Relaxed surfaces of AgScC2O6 (R-3)

Miller indices refer to the conventional cell with roughly a = 4.9 Å, c = 16.3 Å. A slab's termination, or an adsorbate's site, needn't be the most stable one. Unless it was free, the lattice is the bulk crystal's, which may come from another functional.

A (0001) slab (6 Ag, 12 C, 36 O and 6 Sc atoms), relaxed in r2SCAN+rVV10:
60
Lattice="4.9366 0 0 0 8.5504 0 0 0 30.8629" pbc="T T F"
Ag 0.025 0.022 8.077
O 4.012 1.95 8.728
O 2.166 8.335 8.748
O 1.194 2.606 8.839
C 4.891 2.902 8.858
O 3.763 6.818 8.897
C 2.509 7.091 8.904
O 4.479 4.088 8.977
O 1.645 6.183 9.016
Sc 2.44 1.498 10.027
Sc 0.021 5.651 10.174
C 4.901 0.017 11.248
O 3.633 0.216 11.216
O 0.772 1.017 11.205
O 2.956 3.065 11.291
C 2.49 4.261 11.341
O 0.426 7.375 11.335
O 1.222 4.45 11.378
O 3.289 5.26 11.387
Ag 0.001 2.826 12.784
Ag 2.465 7.149 12.751
O 1.656 0.429 14.219
O 3.734 1.216 14.219
C 2.467 1.424 14.23
O 2.013 2.623 14.22
O 4.141 4.696 14.247
O 1.27 5.517 14.245
O 4.462 6.894 14.248
C 0 5.701 14.255
Sc 0 0 15.431
Sc 2.468 4.275 15.431
O 0.474 1.656 16.615
C 0 2.849 16.608
O 3.667 3.034 16.617
O 0.796 3.855 16.616
O 2.923 5.927 16.643
C 2.469 7.127 16.633
O 1.203 7.334 16.644
O 3.28 8.122 16.644
Ag 2.472 1.401 18.112
Ag 4.936 5.724 18.078
O 4.511 1.175 19.528
O 1.647 3.29 19.476
O 3.715 4.101 19.485
C 2.447 4.289 19.522
O 1.981 5.486 19.572
O 1.303 8.335 19.647
C 0.035 8.533 19.615
O 4.165 7.534 19.658
Sc 4.916 2.899 20.689
Sc 2.497 7.052 20.836
O 3.291 2.367 21.847
O 0.458 4.462 21.886
C 2.428 1.459 21.958
O 1.174 1.732 21.966
C 0.046 5.649 22.005
O 3.742 5.945 22.024
O 2.771 0.215 22.115
O 0.925 6.601 22.135
Ag 4.912 8.529 22.786

A (0001) slab (3 Ag, 6 C, 18 O and 3 Sc atoms), relaxed in r2SCAN+rVV10 with the first 10 atoms held:
30
Lattice="4.9366 0 0 -2.4683 4.2752 0 0 0 29.4004" pbc="T T F"
Ag 0 2.85 12.771
O 1.665 0.425 14.233
O 3.736 1.229 14.233
C 2.468 1.425 14.243
O 2.004 2.621 14.233
Sc 0 0 15.431
O 0.465 1.654 16.629
C 0 2.85 16.62
O -1.268 3.046 16.629
O 0.804 3.851 16.629
Ag 0 0 7.59
O -0.846 1.886 8.812
O 1.258 2.6 8.812
C 0 2.85 8.839
O -0.412 4.065 8.812
Sc 2.468 1.425 10.094
C 0 0 11.219
O 3.666 0.173 11.219
O 0.785 1.013 11.219
O 2.953 3.089 11.219
Ag 2.468 1.425 18.305
O -0.419 1.212 19.434
O 1.628 3.306 19.434
O -1.209 4.031 19.434
C 0 0 19.458
Sc 0 2.85 20.844
O 2.976 0.253 21.827
C 2.468 1.425 21.834
O 1.199 1.572 21.827
O 3.23 2.45 21.827
